Relaxed structures from a DFT study of an adatom of Sn on free-standing monolayer 2H-MoS2

They can include metastable forms and reference structures, such as a clean host or a free molecule. Learned potentials proposed many of the starting structures, and made any amorphous part.

A slab (Mo36S72Sn, charge -2, net moment 2 μB), relaxed in r2SCAN+rVV10:
109
Lattice="19.0338 0 0 -9.5169 16.4837 0 0 0 19" pbc="T T F"
S 0.004 1.839 6.688
S 3.174 1.832 6.694
S 6.347 1.831 6.692
S 9.519 1.832 6.692
S 12.691 1.832 6.694
S 15.861 1.839 6.688
S -1.584 4.578 6.696
S 1.588 4.58 6.694
S 4.76 4.579 6.692
S 7.933 4.579 6.692
S 11.105 4.579 6.692
S 14.277 4.581 6.694
S -3.17 7.326 6.695
S 0.002 7.326 6.695
S 3.173 7.327 6.694
S 6.346 7.326 6.692
S 9.519 7.326 6.692
S 12.692 7.327 6.694
S -4.756 10.074 6.695
S -1.584 10.073 6.695
S 1.588 10.074 6.695
S 4.759 10.073 6.694
S 7.932 10.073 6.693
S 11.106 10.072 6.694
S -6.343 12.821 6.696
S -3.17 12.82 6.695
S 0.002 12.82 6.695
S 3.175 12.822 6.696
S 6.342 12.815 6.688
S 9.524 12.815 6.688
S -7.922 15.567 6.688
S -4.755 15.568 6.694
S -1.584 15.567 6.694
S 1.586 15.567 6.694
S 4.753 15.567 6.688
S 7.933 15.569 6.71
Mo 0.026 0.014 8.239
Mo 3.176 -0.001 8.245
Mo 6.348 0.001 8.245
Mo 9.518 0.001 8.244
Mo 12.689 -0.001 8.245
Mo 15.839 0.014 8.239
Mo -1.585 2.744 8.245
Mo 1.588 2.749 8.245
Mo 4.762 2.748 8.244
Mo 7.932 2.747 8.243
Mo 11.105 2.748 8.244
Mo 14.277 2.749 8.245
Mo -3.17 5.495 8.246
Mo 0.001 5.495 8.246
Mo 3.176 5.496 8.245
Mo 6.346 5.495 8.243
Mo 9.519 5.495 8.243
Mo 12.69 5.495 8.245
Mo -4.756 8.242 8.246
Mo -1.585 8.241 8.246
Mo 1.588 8.242 8.246
Mo 4.76 8.241 8.244
Mo 7.933 8.241 8.243
Mo 11.105 8.24 8.244
Mo -6.342 10.989 8.246
Mo -3.171 10.989 8.246
Mo 0.002 10.989 8.246
Mo 3.174 10.989 8.246
Mo 6.345 10.988 8.245
Mo 9.52 10.988 8.244
Mo -7.932 13.738 8.245
Mo -4.757 13.736 8.246
Mo -1.584 13.737 8.246
Mo 1.588 13.736 8.246
Mo 4.765 13.739 8.246
Mo 7.933 13.709 8.239
S 0.005 1.834 9.8
S 3.177 1.833 9.796
S 6.347 1.833 9.795
S 9.518 1.833 9.795
S 12.689 1.833 9.796
S 15.86 1.833 9.8
S -1.584 4.577 9.797
S 1.589 4.581 9.797
S 4.761 4.579 9.795
S 7.933 4.579 9.794
S 11.104 4.579 9.795
S 14.276 4.58 9.796
S -3.171 7.326 9.798
S 0.002 7.326 9.797
S 3.175 7.326 9.796
S 6.347 7.326 9.795
S 9.518 7.325 9.795
S 12.69 7.326 9.796
S -4.757 10.073 9.798
S -1.584 10.073 9.798
S 1.588 10.074 9.798
S 4.76 10.072 9.796
S 7.932 10.071 9.796
S 11.105 10.072 9.796
S -6.345 12.822 9.797
S -3.17 12.821 9.797
S 0.002 12.821 9.798
S 3.176 12.822 9.796
S 6.347 12.817 9.799
S 9.518 12.817 9.799
S -7.925 15.57 9.799
S -4.754 15.569 9.797
S -1.584 15.569 9.796
S 1.586 15.569 9.797
S 4.757 15.571 9.799
S 7.932 15.568 9.777
Sn 7.947 15.563 12.312

A slab (Mo36S72Sn, charge -2), relaxed in HSE06:
109
Lattice="18.902 0 0 -9.451 16.3696 0 0 0 19" pbc="T T F"
S 15.738 1.827 6.842
S -0.009 1.828 6.901
S 3.151 1.818 6.885
S 6.299 1.818 6.89
S 9.45 1.817 6.884
S 12.601 1.82 6.884
S -1.576 4.549 6.89
S 1.579 4.538 6.903
S 4.722 4.548 6.898
S 7.871 4.549 6.888
S 11.024 4.548 6.882
S 14.176 4.547 6.885
S -3.144 7.278 6.891
S 0.004 7.27 6.898
S 3.149 7.276 6.9
S 6.298 7.277 6.892
S 9.447 7.279 6.888
S 12.602 7.277 6.885
S -4.721 10.005 6.891
S -1.57 10.001 6.894
S 1.579 10.002 6.898
S 4.724 10.005 6.9
S 7.873 10.006 6.898
S 11.026 10.006 6.891
S -6.3 12.733 6.893
S -3.141 12.726 6.889
S 0.005 12.729 6.893
S 3.157 12.731 6.898
S 6.311 12.733 6.903
S 9.451 12.731 6.886
S -7.864 15.453 6.872
S -4.726 15.459 6.893
S -1.574 15.455 6.89
S 1.576 15.454 6.891
S 4.723 15.459 6.889
S 7.864 15.463 6.902
Mo 3.145 0.009 8.432
Mo 9.451 0.002 8.434
Mo 12.599 0.002 8.432
Mo 15.736 0.066 8.418
Mo 1.602 2.714 8.438
Mo 4.72 2.723 8.439
Mo 7.88 2.728 8.432
Mo 11.021 2.733 8.427
Mo 14.193 2.719 8.425
Mo 17.263 2.708 8.419
Mo 0 5.453 8.445
Mo 3.149 5.458 8.444
Mo 6.301 5.461 8.438
Mo 9.451 5.456 8.43
Mo 12.595 5.459 8.428
Mo 15.749 5.457 8.432
Mo -1.567 8.184 8.44
Mo 1.572 8.186 8.445
Mo 4.731 8.181 8.444
Mo 7.872 8.182 8.438
Mo 11.028 8.181 8.432
Mo 14.175 8.184 8.434
Mo -6.295 10.913 8.434
Mo -3.145 10.912 8.438
Mo 0.003 10.911 8.442
Mo 3.148 10.915 8.445
Mo 6.298 10.913 8.444
Mo 9.452 10.92 8.44
Mo -4.71 13.633 8.434
Mo -1.572 13.637 8.438
Mo 1.58 13.634 8.44
Mo 4.728 13.643 8.444
Mo 7.901 13.624 8.439
Mo 11.015 13.642 8.432
Mo -9.428 16.358 8.426
Mo -3.148 16.365 8.434
S -0.042 1.78 10.049
S 3.161 1.814 9.997
S 6.306 1.816 9.979
S 9.454 1.821 9.977
S 12.6 1.823 9.975
S 15.76 1.814 10.018
S -1.588 4.531 9.972
S 1.577 4.536 9.986
S 4.727 4.547 9.983
S 7.877 4.547 9.979
S 11.026 4.547 9.975
S 14.172 4.546 9.975
S -3.15 7.272 9.98
S -0.001 7.271 9.989
S 3.149 7.274 9.991
S 6.304 7.273 9.989
S 9.451 7.274 9.979
S 12.601 7.272 9.978
S -4.724 10.003 9.98
S -1.575 10.003 9.988
S 1.575 10.003 9.992
S 4.726 10.005 9.991
S 7.877 10.002 9.984
S 11.032 10.001 9.979
S -6.302 12.735 9.975
S -3.143 12.728 9.985
S 0.001 12.732 9.987
S 3.153 12.735 9.989
S 6.311 12.736 9.987
S 9.46 12.725 9.998
S -7.876 15.461 9.981
S -4.728 15.46 9.975
S -1.574 15.459 9.979
S 1.578 15.461 9.98
S 4.733 15.479 9.971
S 7.888 15.516 10.048
Sn 18.008 0.51 12.158

A slab (Mo36S72Sn, charge +2), relaxed in HSE06:
109
Lattice="18.902 0 0 -9.451 16.3696 0 0 0 19" pbc="T T F"
S 3.143 1.822 7.039
S 6.291 1.826 7.006
S 9.445 1.825 6.992
S 12.598 1.826 7.006
S 15.746 1.822 7.039
S -1.586 4.533 7.029
S 1.573 4.533 7.029
S 4.72 4.547 7.006
S 14.169 4.547 7.006
S 7.87 4.551 6.99
S 11.019 4.551 6.99
S -3.158 7.274 6.997
S -0.007 7.264 7.004
S 3.145 7.274 6.997
S 6.296 7.278 6.992
S 9.444 7.279 6.99
S 12.593 7.278 6.992
S -4.737 10.009 6.997
S -1.584 10.006 6.993
S 1.571 10.006 6.993
S 4.724 10.009 6.997
S 7.873 10.008 7.006
S 11.016 10.008 7.006
S -6.325 12.741 7.029
S -3.17 12.743 7.004
S -0.006 12.739 6.993
S 3.156 12.743 7.004
S 6.312 12.741 7.029
S 9.444 12.736 7.039
S -4.745 15.477 7.029
S -1.585 15.468 6.997
S 1.572 15.468 6.997
S 4.732 15.477 7.029
S -0.007 1.808 7.093
S -7.895 15.471 7.093
S 7.882 15.471 7.093
Mo 9.444 0.007 8.543
Mo 7.874 2.736 8.544
Mo 11.015 2.736 8.544
Mo 6.3 5.462 8.544
Mo 9.444 5.46 8.538
Mo 12.589 5.462 8.544
Mo -1.583 8.187 8.545
Mo 1.57 8.187 8.545
Mo 4.722 8.187 8.543
Mo 7.87 8.183 8.544
Mo 11.019 8.183 8.544
Mo 14.167 8.187 8.543
Mo -3.159 10.916 8.545
Mo -0.007 10.917 8.539
Mo 3.146 10.916 8.545
Mo -1.582 13.647 8.545
Mo 1.569 13.647 8.545
Mo 3.164 0.026 8.606
Mo 6.302 0.008 8.559
Mo 12.587 0.008 8.559
Mo 15.725 0.026 8.606
Mo 18.895 0.004 8.649
Mo 1.597 2.738 8.606
Mo 4.733 2.74 8.571
Mo 14.156 2.74 8.571
Mo 17.291 2.738 8.606
Mo -0.006 5.455 8.569
Mo 3.152 5.465 8.559
Mo 15.737 5.465 8.559
Mo 6.294 10.908 8.559
Mo 9.444 10.901 8.571
Mo 12.595 10.908 8.559
Mo -4.737 13.648 8.569
Mo 4.724 13.648 8.569
Mo 7.878 13.617 8.606
Mo 11.011 13.617 8.606
S 3.189 1.848 10.148
S 6.319 1.83 10.107
S 9.444 1.826 10.093
S 12.57 1.83 10.107
S 15.7 1.849 10.148
S -1.6 4.584 10.124
S 1.587 4.584 10.124
S 4.738 4.569 10.107
S 7.876 4.555 10.091
S 11.013 4.555 10.091
S 14.151 4.569 10.107
S -3.162 7.29 10.097
S -0.006 7.289 10.099
S 3.149 7.29 10.097
S 6.297 7.278 10.092
S 9.444 7.271 10.091
S 12.592 7.278 10.093
S -4.725 9.998 10.097
S -1.58 10.008 10.09
S 1.567 10.008 10.09
S 4.712 9.998 10.097
S 7.863 9.982 10.107
S 11.026 9.982 10.107
S -6.288 12.704 10.124
S -3.148 12.731 10.099
S -0.007 12.734 10.09
S 3.135 12.73 10.099
S 6.275 12.704 10.124
S 9.445 12.684 10.148
S -4.695 15.463 10.124
S -1.57 15.463 10.097
S 1.557 15.463 10.097
S 4.682 15.463 10.124
S -0.006 1.896 10.171
S -7.819 15.427 10.171
S 7.806 15.427 10.171
Sn 18.896 0.004 12.01

A slab (Mo36S72Sn, charge +1, net moment 1 μB), relaxed in HSE06:
109
Lattice="18.902 0 0 -9.451 16.3696 0 0 0 19" pbc="T T F"
S 9.454 1.834 6.849
S 11.031 4.561 6.849
S 12.607 7.288 6.849
S -4.719 10.017 6.849
S -3.144 12.746 6.849
S -1.571 15.474 6.849
S 0.012 1.823 6.878
S 3.156 1.832 6.864
S 6.304 1.834 6.852
S 12.606 1.834 6.854
S 15.759 1.828 6.868
S -1.565 4.552 6.863
S 1.584 4.557 6.863
S 4.732 4.56 6.858
S 7.879 4.561 6.852
S 14.184 4.559 6.854
S -3.141 7.285 6.852
S 0.011 7.285 6.858
S 3.16 7.288 6.863
S 6.306 7.289 6.863
S 9.453 7.288 6.855
S -1.565 10.016 6.852
S 1.59 10.017 6.862
S 4.742 10.016 6.877
S 7.874 10.015 6.872
S 11.029 10.016 6.855
S -6.296 12.749 6.856
S 0.008 12.745 6.853
S 3.16 12.746 6.867
S 6.309 12.74 6.898
S 9.456 12.746 6.867
S -7.872 15.481 6.873
S -4.721 15.477 6.855
S 1.579 15.474 6.854
S 4.727 15.476 6.863
S 7.888 15.474 6.9
Mo 0.025 0.017 8.44
Mo 3.163 0.014 8.414
Mo 6.308 0.014 8.4
Mo 9.453 0.015 8.398
Mo 12.598 0.018 8.407
Mo 15.736 0.016 8.422
Mo -1.567 2.737 8.419
Mo 1.586 2.744 8.418
Mo 4.734 2.742 8.407
Mo 7.881 2.742 8.399
Mo 11.028 2.744 8.398
Mo 14.179 2.745 8.407
Mo -3.144 5.468 8.404
Mo 0.008 5.468 8.409
Mo 3.159 5.468 8.409
Mo 6.308 5.467 8.406
Mo 9.457 5.468 8.4
Mo 12.606 5.47 8.398
Mo -4.719 8.197 8.397
Mo -1.567 8.197 8.401
Mo 1.583 8.197 8.409
Mo 4.732 8.193 8.417
Mo 7.884 8.191 8.413
Mo 11.033 8.195 8.401
Mo -6.293 10.926 8.4
Mo -3.143 10.926 8.397
Mo 0.007 10.927 8.403
Mo 3.161 10.927 8.418
Mo 6.312 10.908 8.439
Mo 9.459 10.921 8.412
Mo 7.898 13.645 8.43
Mo -7.865 13.655 8.413
Mo -4.716 13.655 8.401
Mo -1.57 13.655 8.398
Mo 1.577 13.656 8.406
Mo 4.718 13.672 8.422
S 9.454 1.834 9.947
S 11.031 4.561 9.947
S -3.145 7.29 9.948
S 12.61 7.287 9.946
S -4.716 10.015 9.945
S -1.57 10.017 9.948
S -3.142 12.743 9.947
S -1.57 15.474 9.947
S 0.016 1.849 9.973
S 3.167 1.835 9.962
S 6.312 1.831 9.951
S 12.596 1.841 9.952
S 15.746 1.843 9.963
S -1.571 4.565 9.958
S 1.585 4.566 9.96
S 4.735 4.558 9.956
S 7.885 4.557 9.95
S 14.178 4.566 9.951
S 0.004 7.29 9.954
S 3.153 7.283 9.96
S 6.309 7.278 9.961
S 9.464 7.28 9.953
S 1.577 10.016 9.957
S 4.723 10 9.972
S 7.897 9.996 9.97
S 11.042 10.009 9.952
S -6.283 12.741 9.952
S -0.001 12.746 9.95
S 3.141 12.75 9.962
S 9.481 12.731 9.965
S 6.292 12.752 9.98
S -7.844 15.471 9.971
S -4.708 15.471 9.953
S 1.568 15.478 9.952
S 4.708 15.487 9.969
S 7.869 15.483 9.982
Sn 7.167 14.07 12.151

A slab (Mo36S72Sn, charge +1, net moment 1 μB), relaxed in HSE06:
109
Lattice="18.902 0 0 -9.451 16.3696 0 0 0 19" pbc="T T F"
S 9.447 1.816 6.848
S 7.873 4.545 6.847
S 6.296 7.273 6.848
S 4.72 10 6.849
S 3.145 12.728 6.849
S 1.569 15.457 6.849
S -0.012 1.817 6.897
S 3.149 1.818 6.862
S 6.297 1.816 6.852
S 12.597 1.818 6.854
S 15.748 1.823 6.871
S -1.587 4.535 6.876
S 1.568 4.54 6.867
S 4.721 4.545 6.853
S 11.023 4.545 6.851
S 14.171 4.544 6.862
S -3.159 7.269 6.862
S -0.01 7.264 6.862
S 3.143 7.271 6.852
S 9.448 7.273 6.851
S 12.595 7.272 6.857
S -4.735 9.999 6.862
S -1.586 9.997 6.857
S 1.566 9.997 6.851
S 7.874 10 6.854
S 11.021 10 6.862
S -6.317 12.728 6.876
S -3.165 12.729 6.861
S -0.01 12.727 6.851
S 6.299 12.728 6.855
S 9.453 12.727 6.871
S -7.883 15.451 6.897
S -4.735 15.458 6.866
S -1.583 15.456 6.852
S 4.721 15.46 6.855
S 7.871 15.457 6.865
Mo 3.158 0.014 8.42
Mo 1.591 2.728 8.42
Mo 4.729 2.73 8.406
Mo 7.874 2.727 8.397
Mo 11.019 2.726 8.399
Mo 14.164 2.726 8.413
Mo 17.302 2.729 8.439
Mo -0.008 5.449 8.417
Mo 3.148 5.456 8.405
Mo 6.299 5.455 8.397
Mo 9.446 5.453 8.398
Mo 12.593 5.453 8.406
Mo 15.741 5.455 8.416
Mo -1.583 8.18 8.408
Mo 1.569 8.18 8.402
Mo 4.721 8.181 8.397
Mo 7.87 8.18 8.399
Mo 11.019 8.179 8.405
Mo 14.168 8.18 8.408
Mo -3.158 10.908 8.408
Mo -0.007 10.909 8.4
Mo 3.144 10.909 8.396
Mo 6.294 10.907 8.4
Mo 9.443 10.903 8.413
Mo 12.595 10.904 8.416
Mo -4.736 13.638 8.417
Mo -1.582 13.638 8.402
Mo 1.568 13.638 8.396
Mo 4.719 13.637 8.4
Mo 7.868 13.633 8.412
Mo 11.015 13.619 8.438
Mo -3.151 16.368 8.405
Mo -0.005 16.367 8.397
Mo 3.142 16.367 8.4
Mo 6.29 16.367 8.412
Mo 9.429 16.357 8.427
S 9.446 1.816 9.946
S 7.873 4.545 9.945
S 11.015 4.543 9.949
S 3.149 7.277 9.949
S 6.296 7.272 9.946
S 9.442 7.268 9.949
S 1.57 10.001 9.947
S 4.717 9.999 9.946
S -0.005 12.728 9.947
S 3.142 12.727 9.945
S -1.574 15.458 9.949
S 1.567 15.455 9.946
S 0.007 1.824 9.979
S 3.168 1.829 9.967
S 6.308 1.82 9.95
S 12.584 1.813 9.952
S 15.721 1.813 9.97
S 14.16 4.547 9.96
S -1.591 4.56 9.971
S 1.581 4.555 9.961
S 4.731 4.552 9.95
S -3.16 7.277 9.959
S -0.004 7.276 9.956
S 12.592 7.27 9.955
S -4.728 9.994 9.959
S -1.579 10.001 9.953
S 7.863 9.991 9.952
S 11.018 9.989 9.96
S -6.297 12.711 9.971
S -3.152 12.728 9.956
S 6.286 12.721 9.952
S 9.43 12.708 9.97
S 7.847 15.443 9.964
S -7.867 15.463 9.978
S -4.716 15.461 9.961
S 4.708 15.453 9.952
Sn 0.701 0.401 12.153

A slab (Mo36S72Sn, net moment 2 μB), relaxed in HSE06:
109
Lattice="18.902 0 0 -9.451 16.3696 0 0 0 19" pbc="T T F"
S -0.007 1.805 6.695
S 3.151 1.803 6.68
S 6.296 1.805 6.687
S 9.445 1.805 6.688
S 12.593 1.805 6.688
S 15.737 1.803 6.681
S -1.584 4.541 6.679
S 1.571 4.542 6.679
S 4.719 4.534 6.686
S 7.87 4.534 6.686
S 11.02 4.534 6.687
S 14.17 4.534 6.687
S -3.157 7.264 6.687
S -0.007 7.263 6.688
S 3.144 7.265 6.686
S 6.294 7.263 6.686
S 9.445 7.263 6.687
S 12.595 7.263 6.687
S -4.732 9.992 6.688
S -1.581 9.992 6.689
S 1.569 9.992 6.689
S 4.719 9.992 6.689
S 7.869 9.991 6.688
S 11.02 9.991 6.688
S -6.306 12.718 6.689
S -3.157 12.719 6.689
S -0.006 12.719 6.69
S 3.144 12.72 6.691
S 6.293 12.718 6.69
S 9.444 12.719 6.69
S -7.877 15.441 6.682
S -4.732 15.447 6.69
S -1.581 15.447 6.689
S 1.569 15.447 6.69
S 4.72 15.447 6.692
S 7.864 15.441 6.684
Mo 1.588 2.726 8.223
Mo 4.72 2.714 8.234
Mo 7.87 2.716 8.235
Mo 11.019 2.716 8.235
Mo 14.169 2.714 8.235
Mo 17.301 2.727 8.225
Mo -0.007 5.44 8.233
Mo 3.143 5.446 8.233
Mo 6.295 5.444 8.233
Mo 9.445 5.444 8.234
Mo 12.594 5.444 8.234
Mo 15.746 5.446 8.234
Mo -1.582 8.172 8.235
Mo 1.569 8.172 8.235
Mo 4.719 8.172 8.235
Mo 7.869 8.172 8.235
Mo 11.02 8.172 8.235
Mo 14.17 8.172 8.235
Mo -3.157 10.9 8.237
Mo -0.006 10.9 8.237
Mo 3.144 10.9 8.237
Mo 6.294 10.9 8.237
Mo 9.444 10.899 8.236
Mo 12.595 10.9 8.236
Mo -4.732 13.628 8.237
Mo -1.582 13.629 8.238
Mo 1.569 13.628 8.238
Mo 4.719 13.628 8.239
Mo 7.868 13.627 8.238
Mo 11.022 13.627 8.236
Mo 9.446 16.335 8.227
Mo -6.31 16.358 8.235
Mo -3.156 16.357 8.236
Mo -0.007 16.357 8.237
Mo 3.143 16.357 8.238
Mo 6.297 16.359 8.237
S -0.006 1.808 9.778
S 3.143 1.81 9.783
S 6.295 1.807 9.783
S 9.444 1.807 9.783
S 12.593 1.807 9.784
S 15.746 1.811 9.786
S -1.584 4.533 9.784
S 1.571 4.532 9.783
S 4.72 4.535 9.781
S 7.869 4.535 9.782
S 11.019 4.535 9.782
S 14.169 4.536 9.782
S -3.157 7.263 9.783
S -0.006 7.26 9.781
S 3.144 7.263 9.782
S 6.295 7.262 9.782
S 9.444 7.262 9.782
S 12.594 7.262 9.782
S -4.732 9.99 9.784
S -1.582 9.99 9.784
S 1.568 9.99 9.784
S 4.719 9.989 9.784
S 7.87 9.989 9.784
S 11.02 9.989 9.783
S -6.306 12.718 9.785
S -3.157 12.719 9.785
S -0.007 12.719 9.785
S 3.144 12.719 9.786
S 6.294 12.717 9.786
S 9.445 12.717 9.784
S -7.884 15.446 9.785
S -4.734 15.449 9.783
S -1.582 15.448 9.785
S 1.568 15.448 9.786
S 4.721 15.449 9.785
S 7.873 15.446 9.785
Sn -0.013 1.804 12.321

A slab (Mo36S72Sn, charge -1, net moment 3 μB), relaxed in HSE06:
109
Lattice="18.902 0 0 -9.451 16.3696 0 0 0 19" pbc="T T F"
S 0.004 1.826 6.684
S 3.15 1.821 6.689
S 6.301 1.817 6.687
S 9.452 1.819 6.687
S 12.601 1.82 6.689
S 15.749 1.824 6.683
S -1.576 4.546 6.691
S 1.575 4.548 6.688
S 4.727 4.548 6.687
S 7.875 4.547 6.687
S 11.026 4.546 6.687
S 14.178 4.55 6.688
S -3.15 7.275 6.69
S 0.001 7.276 6.69
S 3.149 7.277 6.689
S 6.3 7.274 6.687
S 9.453 7.275 6.687
S 12.602 7.276 6.688
S -4.724 10.004 6.69
S -1.575 10.004 6.69
S 1.575 10.003 6.69
S 4.725 10.003 6.688
S 7.874 10.003 6.689
S 11.027 10.001 6.689
S -6.301 12.733 6.69
S -3.15 12.73 6.69
S 0.001 12.732 6.69
S 3.15 12.733 6.691
S 6.296 12.725 6.683
S 9.457 12.726 6.683
S -7.869 15.458 6.684
S -4.723 15.46 6.689
S -1.576 15.46 6.689
S 1.573 15.458 6.688
S 4.72 15.459 6.684
S 7.875 15.461 6.702
Mo 0.021 0.012 8.228
Mo 3.152 0 8.234
Mo 6.302 0 8.233
Mo 9.451 0 8.233
Mo 12.599 -0.001 8.233
Mo 15.731 0.012 8.228
Mo 1.575 2.732 8.233
Mo 4.727 2.729 8.232
Mo 7.876 2.728 8.232
Mo 11.026 2.728 8.232
Mo 14.177 2.732 8.233
Mo 17.326 2.724 8.234
Mo -3.151 5.457 8.235
Mo 0.001 5.457 8.235
Mo 3.151 5.457 8.233
Mo 6.301 5.456 8.232
Mo 9.451 5.456 8.232
Mo 12.601 5.457 8.233
Mo -4.725 8.185 8.235
Mo -1.575 8.185 8.235
Mo 1.575 8.185 8.235
Mo 4.725 8.184 8.233
Mo 7.876 8.183 8.232
Mo 11.027 8.183 8.233
Mo -6.3 10.912 8.235
Mo -3.15 10.913 8.235
Mo 0 10.913 8.235
Mo 3.151 10.913 8.235
Mo 6.298 10.911 8.233
Mo 9.452 10.911 8.233
Mo -7.877 13.642 8.234
Mo -4.725 13.641 8.235
Mo -1.575 13.641 8.235
Mo 1.574 13.641 8.235
Mo 4.729 13.644 8.234
Mo 7.876 13.617 8.227
S 0.005 1.82 9.781
S 3.152 1.822 9.778
S 6.302 1.818 9.778
S 9.452 1.82 9.778
S 12.599 1.821 9.778
S 15.748 1.818 9.782
S -1.576 4.546 9.779
S 1.576 4.548 9.779
S 4.728 4.548 9.778
S 7.875 4.547 9.777
S 11.025 4.546 9.778
S 14.176 4.549 9.779
S -3.15 7.274 9.78
S 0.001 7.275 9.78
S 3.15 7.276 9.779
S 6.301 7.273 9.777
S 9.452 7.274 9.778
S 12.6 7.276 9.779
S -4.724 10.004 9.78
S -1.576 10.004 9.78
S 1.575 10.003 9.78
S 4.726 10.002 9.779
S 7.874 10.001 9.778
S 11.026 10 9.779
S -6.302 12.733 9.779
S -3.15 12.731 9.78
S 0.001 12.732 9.78
S 3.151 12.734 9.779
S 6.302 12.727 9.781
S 9.452 12.729 9.781
S -7.873 15.461 9.781
S -4.723 15.461 9.779
S -1.576 15.461 9.779
S 1.573 15.46 9.779
S 4.725 15.463 9.782
S 7.875 15.46 9.768
Sn 7.858 15.473 12.317

A slab (Mo36S72Sn, charge -1, net moment 1 μB), relaxed in HSE06:
109
Lattice="18.902 0 0 -9.451 16.3696 0 0 0 19" pbc="T T F"
S 0.001 1.824 6.679
S 3.149 1.818 6.683
S 6.301 1.818 6.681
S 9.45 1.819 6.681
S 12.6 1.817 6.683
S 15.75 1.824 6.678
S -1.576 4.545 6.685
S 1.576 4.548 6.683
S 4.724 4.548 6.681
S 7.875 4.546 6.681
S 11.027 4.547 6.681
S 14.175 4.549 6.683
S -3.15 7.275 6.684
S -0.001 7.276 6.684
S 3.149 7.275 6.682
S 6.301 7.275 6.681
S 9.45 7.276 6.681
S 12.601 7.274 6.683
S -4.726 10.005 6.684
S -1.576 10.003 6.684
S 1.576 10.004 6.684
S 4.723 10.004 6.683
S 7.875 10.003 6.682
S 11.028 10.002 6.682
S -6.303 12.731 6.685
S -3.15 12.731 6.684
S 0 12.733 6.684
S 3.15 12.732 6.685
S 6.297 12.727 6.678
S 9.454 12.728 6.678
S -7.869 15.459 6.678
S -4.725 15.46 6.683
S -1.576 15.458 6.682
S 1.575 15.459 6.683
S 4.719 15.46 6.678
S 7.874 15.458 6.696
Mo 0.018 0.01 8.222
Mo 3.151 -0.001 8.227
Mo 6.301 0 8.227
Mo 9.45 0 8.227
Mo 15.732 0.01 8.223
Mo 1.575 2.729 8.228
Mo 4.726 2.729 8.226
Mo 7.875 2.728 8.226
Mo 11.025 2.728 8.227
Mo 14.176 2.729 8.228
Mo 17.327 2.724 8.229
Mo -3.151 5.456 8.229
Mo 0 5.456 8.229
Mo 3.151 5.457 8.227
Mo 6.3 5.457 8.226
Mo 9.45 5.456 8.226
Mo 12.6 5.456 8.227
Mo -4.726 8.185 8.229
Mo -1.576 8.184 8.229
Mo 1.575 8.185 8.228
Mo 4.725 8.184 8.227
Mo 7.875 8.184 8.226
Mo 11.025 8.184 8.227
Mo -6.301 10.912 8.228
Mo -3.151 10.913 8.229
Mo 0 10.913 8.229
Mo 3.15 10.913 8.229
Mo 6.298 10.912 8.228
Mo 9.452 10.912 8.228
Mo -4.726 13.641 8.228
Mo -1.575 13.641 8.229
Mo 1.575 13.641 8.229
Mo 4.728 13.643 8.228
Mo 7.875 13.619 8.223
Mo 11.023 13.643 8.228
Mo 3.149 16.368 8.228
S 0.002 1.819 9.776
S 3.152 1.819 9.772
S 6.302 1.819 9.771
S 9.449 1.82 9.772
S 12.598 1.818 9.773
S 15.749 1.818 9.776
S -1.576 4.544 9.773
S 1.577 4.548 9.773
S 4.726 4.548 9.771
S 7.875 4.546 9.771
S 11.026 4.547 9.772
S 14.174 4.549 9.773
S -3.15 7.275 9.774
S -0.001 7.276 9.774
S 3.15 7.274 9.772
S 6.302 7.274 9.771
S 9.449 7.275 9.771
S 12.599 7.274 9.772
S -4.727 10.004 9.774
S -1.576 10.003 9.774
S 1.576 10.003 9.774
S 4.724 10.003 9.773
S 7.875 10 9.772
S 11.027 10.002 9.773
S -6.303 12.732 9.773
S -3.15 12.732 9.774
S -0.001 12.733 9.774
S 3.152 12.732 9.773
S 6.302 12.729 9.776
S 9.449 12.729 9.776
S -7.873 15.463 9.776
S -4.725 15.461 9.773
S -1.576 15.46 9.773
S 1.574 15.46 9.773
S 4.723 15.463 9.776
S 7.875 15.458 9.765
Sn 7.856 15.444 12.322
